Relaxed surfaces of TiAlSi (Cmcm)

Miller indices refer to the conventional cell with roughly a = 3.6 Å, b = 13.5 Å, c = 3.6 Å. A slab's termination, or an adsorbate's site, needn't be the most stable one. Unless it was free, the lattice is the bulk crystal's, which may come from another functional.

A (010) slab (4 Al, 4 Si and 4 Ti atoms), relaxed in RPBE:
12
Lattice="3.6847 0 0 0 3.7639 0 0 0 26.2307" pbc="T T F"
Si 0.921 0 7.442
Ti 2.764 1.882 7.581
Al 2.764 0 9.731
Al 0.921 1.882 9.744
Ti 0.921 0 11.934
Si 2.764 1.882 12.208
Si 0.921 1.882 14.022
Ti 2.764 0 14.296
Al 0.921 0 16.5
Al 2.764 1.882 16.487
Ti 0.921 1.882 18.65
Si 2.764 0 18.789

A (010) slab with H added as an adsorbate (16 Al, 1 H, 16 Si and 16 Ti atoms), relaxed in RPBE with the first 24 atoms held:
49
Lattice="0 7.5277 0 -7.3695 -3.7639 0 0 0 26.2307" pbc="T T F"
Si -6.448 0 6.192
Si -2.764 0 6.192
Si -6.448 3.764 6.192
Si -2.764 3.764 6.192
Ti -4.606 -1.882 6.331
Ti -4.606 1.882 6.331
Ti -0.921 1.882 6.331
Ti -0.921 5.646 6.331
Al -6.448 -1.882 8.494
Al -4.606 0 8.481
Al -0.921 0 8.481
Al -6.448 1.882 8.494
Al -2.764 1.882 8.494
Al -4.606 3.764 8.481
Al -0.921 3.764 8.481
Al -2.764 5.646 8.494
Ti -6.448 0 10.684
Ti -2.764 0 10.684
Ti -6.448 3.764 10.684
Ti -2.764 3.764 10.684
Si -4.606 -1.882 10.958
Si -4.606 1.882 10.958
Si -0.921 1.882 10.958
Si -0.921 5.646 10.958
Si -6.446 -1.882 12.765
Si -6.449 1.882 12.765
Si -2.767 1.882 12.765
Si -2.764 5.646 12.765
Ti -4.607 0 13.049
Ti -0.922 0.003 13.049
Ti -4.607 3.764 13.049
Ti -0.922 3.761 13.049
Al -4.606 -1.882 15.231
Al -6.444 -0.001 15.242
Al -2.771 0.001 15.242
Al -4.609 1.882 15.231
Al -0.923 1.882 15.221
Al -6.444 3.765 15.242
Al -2.771 3.763 15.242
Al -0.923 5.646 15.209
Ti -6.438 -1.882 17.398
Ti -6.485 1.882 17.416
Ti -2.778 1.882 17.399
Ti -2.732 5.646 17.416
Si -4.608 0 17.531
Si -0.924 0.051 17.468
Si -0.924 3.713 17.468
Si -4.608 3.764 17.531
H -0.924 5.646 18.316

A (010) slab with H added as an adsorbate (16 Al, 1 H, 16 Si and 16 Ti atoms), relaxed in RPBE with the first 24 atoms held:
49
Lattice="0 7.5277 0 -7.3695 -3.7639 0 0 0 26.2307" pbc="T T F"
Si -6.448 0 6.192
Si -2.764 0 6.192
Si -6.448 3.764 6.192
Si -2.764 3.764 6.192
Ti -4.606 -1.882 6.331
Ti -4.606 1.882 6.331
Ti -0.921 1.882 6.331
Ti -0.921 5.646 6.331
Al -6.448 -1.882 8.494
Al -4.606 0 8.481
Al -0.921 0 8.481
Al -6.448 1.882 8.494
Al -2.764 1.882 8.494
Al -4.606 3.764 8.481
Al -0.921 3.764 8.481
Al -2.764 5.646 8.494
Ti -6.448 0 10.684
Ti -2.764 0 10.684
Ti -6.448 3.764 10.684
Ti -2.764 3.764 10.684
Si -4.606 -1.882 10.958
Si -4.606 1.882 10.958
Si -0.921 1.882 10.958
Si -0.921 5.646 10.958
Si -6.448 -1.882 12.765
Si -6.45 1.882 12.765
Si -2.762 1.882 12.765
Si -2.764 5.645 12.765
Ti -4.606 3.763 13.049
Ti -4.606 0.001 13.05
Ti -0.92 -0.001 13.05
Ti -0.923 3.763 13.05
Al -4.606 -1.885 15.217
Al -6.458 -0.002 15.241
Al -2.755 -0.001 15.241
Al -4.607 1.872 15.213
Al -0.92 1.878 15.234
Al -6.451 3.761 15.247
Al -2.762 3.761 15.247
Al -0.924 5.642 15.234
Ti -6.415 -1.881 17.421
Si -4.607 0.066 17.443
Ti -6.466 1.89 17.395
Ti -2.748 1.89 17.395
Ti -2.798 5.647 17.421
Si -0.924 0.004 17.537
Si -4.607 3.707 17.487
Si -0.92 3.768 17.537
H -4.607 -2.306 18.37

A (010) slab with H added as an adsorbate (16 Al, 1 H, 16 Si and 16 Ti atoms), relaxed in RPBE with the first 24 atoms held:
49
Lattice="0 7.5277 0 -7.3695 -3.7639 0 0 0 26.2307" pbc="T T F"
Si -6.448 0 6.192
Si -2.764 0 6.192
Si -6.448 3.764 6.192
Si -2.764 3.764 6.192
Ti -4.606 -1.882 6.331
Ti -4.606 1.882 6.331
Ti -0.921 1.882 6.331
Ti -0.921 5.646 6.331
Al -6.448 -1.882 8.494
Al -4.606 0 8.481
Al -0.921 0 8.481
Al -6.448 1.882 8.494
Al -2.764 1.882 8.494
Al -4.606 3.764 8.481
Al -0.921 3.764 8.481
Al -2.764 5.646 8.494
Ti -6.448 0 10.684
Ti -2.764 0 10.684
Ti -6.448 3.764 10.684
Ti -2.764 3.764 10.684
Si -4.606 -1.882 10.958
Si -4.606 1.882 10.958
Si -0.921 1.882 10.958
Si -0.921 5.646 10.958
Si -6.448 -1.882 12.764
Si -6.448 1.882 12.777
Si -2.765 1.882 12.77
Si -2.762 5.646 12.77
Ti -4.609 -0.002 13.052
Ti -0.919 0.002 13.052
Ti -4.609 3.766 13.052
Ti -0.919 3.762 13.052
Al -4.599 -1.882 15.237
Al -4.604 1.882 15.238
Al -0.928 1.882 15.237
Al -0.923 5.646 15.238
Al -6.448 0.006 15.259
Al -2.764 0 15.264
Al -6.448 3.758 15.259
Al -2.764 3.764 15.264
Ti -6.448 1.882 17.4
Ti -2.769 1.882 17.408
Ti -2.758 5.646 17.408
Ti -6.448 -1.882 17.512
Si -4.605 0.003 17.55
Si -0.922 -0.003 17.55
Si -4.605 3.761 17.55
Si -0.922 3.767 17.55
H -6.448 -1.882 19.267
